Relaxed surfaces of CuNi2Se6 (Pbca)

Miller indices refer to the conventional cell with roughly a = 18.0 Å, b = 6.0 Å, c = 6.0 Å. A slab's termination, or an adsorbate's site, needn't be the most stable one. Unless it was free, the lattice is the bulk crystal's, which may come from another functional.

A (001) slab with OH added as an adsorbate (Cu8HNi16OSe48, net moment 0.3 μB), relaxed in r2SCAN with the first 36 atoms held:
74
Lattice="6.0662 0 0 0 18.1546 0 0 0 24.6588" pbc="T T F"
Se 0.761 9.827 5.818
Se 3.838 11.441 5.805
Se 0.805 15.791 5.805
Se 3.794 17.405 5.818
Se 0.796 3.772 5.874
Se 3.829 5.306 5.874
Ni 3.047 3.12 6.712
Ni 0.013 5.958 6.712
Cu 3.024 9.233 6.668
Ni 6.043 12.021 6.697
Ni 3.01 15.211 6.697
Cu 6.057 17.999 6.668
Se 2.367 0.704 7.033
Se 5.4 8.374 7.033
Se 5.396 2.34 7.105
Se 2.363 6.738 7.106
Se 2.366 12.793 7.112
Se 5.399 14.439 7.112
Se 2.299 3.723 8.916
Se 5.332 5.355 8.916
Se 5.328 11.437 8.894
Se 2.295 15.795 8.894
Se 2.32 9.809 8.956
Se 5.353 17.423 8.956
Cu 2.975 0.025 9.514
Ni 6.007 3.022 9.537
Ni 2.974 6.055 9.537
Cu 6.008 9.052 9.514
Ni 3.014 12.13 9.57
Ni 6.047 15.102 9.57
Se 0.633 0.709 10.237
Se 3.666 8.368 10.237
Se 3.711 2.362 10.269
Se 0.678 6.715 10.269
Se 0.672 12.797 10.255
Se 3.705 14.435 10.255
Se 0.672 3.713 11.921
Se 3.711 5.36 11.89
Se 0.638 9.79 11.917
Se 3.712 11.44 11.889
Se 0.682 15.784 11.885
Se 3.677 17.454 11.915
Ni 3.044 3.06 12.603
Ni 6.047 6.029 12.584
Cu 2.978 9.105 12.644
Ni 6.009 12.096 12.619
Ni 2.979 15.133 12.617
Cu 6.024 18.136 12.639
Se 2.324 0.73 13.191
Se 5.354 8.353 13.194
Se 2.3 12.799 13.244
Se 5.333 14.424 13.234
Se 5.369 2.377 13.349
Se 2.297 6.721 13.252
Se 2.395 3.718 14.938
Se 5.398 5.396 15.013
Se 2.37 9.778 15.126
Se 5.398 11.411 15.055
Se 2.353 15.813 15.058
Se 5.4 17.418 15.072
Ni 3.019 6.127 15.441
Ni 3.052 12.197 15.446
Ni 0.011 15.021 15.437
Cu 2.953 0.127 15.491
Cu 6.062 8.916 15.489
Ni 6.036 2.998 15.571
Se 3.753 2.342 16.298
Se 0.805 6.71 16.335
Se 3.794 8.322 16.336
Se 0.798 12.845 16.284
Se 3.834 14.385 16.284
Se 0.683 0.705 16.353
O 0.538 3.413 17.29
H 5.858 3.378 17.899

A (001) slab with CO2H added as an adsorbate (CCu8HNi16O2Se48, net moment 0.7 μB), relaxed in r2SCAN with the first 36 atoms held:
76
Lattice="6.0662 0 0 0 18.1546 0 0 0 24.6588" pbc="T T F"
Se 0.761 9.827 5.818
Se 3.838 11.441 5.805
Se 0.805 15.791 5.805
Se 3.794 17.405 5.818
Se 0.796 3.772 5.874
Se 3.829 5.306 5.874
Ni 3.047 3.12 6.712
Ni 0.013 5.958 6.712
Cu 3.024 9.233 6.668
Ni 6.043 12.021 6.697
Ni 3.01 15.211 6.697
Cu 6.057 17.999 6.668
Se 2.367 0.704 7.033
Se 5.4 8.374 7.033
Se 5.396 2.34 7.105
Se 2.363 6.738 7.106
Se 2.366 12.793 7.112
Se 5.399 14.439 7.112
Se 2.299 3.723 8.916
Se 5.332 5.355 8.916
Se 5.328 11.437 8.894
Se 2.295 15.795 8.894
Se 2.32 9.809 8.956
Se 5.353 17.423 8.956
Cu 2.975 0.025 9.514
Ni 6.007 3.022 9.537
Ni 2.974 6.055 9.537
Cu 6.008 9.052 9.514
Ni 3.014 12.13 9.57
Ni 6.047 15.102 9.57
Se 0.633 0.709 10.237
Se 3.666 8.368 10.237
Se 3.711 2.362 10.269
Se 0.678 6.715 10.269
Se 0.672 12.797 10.255
Se 3.705 14.435 10.255
Se 0.667 3.717 11.912
Se 3.713 5.361 11.902
Se 0.636 9.783 11.918
Se 3.713 11.441 11.885
Se 0.679 15.787 11.882
Se 3.676 17.454 11.919
Ni 3.03 3.063 12.601
Ni 6.052 6.022 12.582
Cu 2.976 9.104 12.642
Ni 6.009 12.095 12.618
Ni 2.978 15.13 12.61
Cu 6.001 18.152 12.659
Se 2.299 0.731 13.172
Se 5.349 8.345 13.195
Se 2.3 12.799 13.24
Se 5.333 14.428 13.236
Se 2.296 6.717 13.264
Se 5.362 2.402 13.352
Se 2.364 3.718 14.947
Se 2.35 15.798 15.044
Se 5.402 5.377 15.096
Se 2.373 9.794 15.115
Se 5.397 11.416 15.051
Se 5.395 17.436 15.096
Cu 2.951 0.066 15.441
Ni 3.049 12.199 15.443
Ni 0.009 15.026 15.441
Ni 3.009 6.141 15.465
Cu 6.055 8.944 15.478
Ni 6.029 3.031 15.69
Se 3.755 2.27 16.21
Se 0.816 6.773 16.348
Se 3.789 8.339 16.336
Se 0.798 12.844 16.285
Se 3.83 14.382 16.285
Se 0.715 0.71 16.379
C 0.307 3.582 17.546
H 4.513 3.514 17.933
O 1.435 3.754 17.911
O 5.346 3.797 18.364
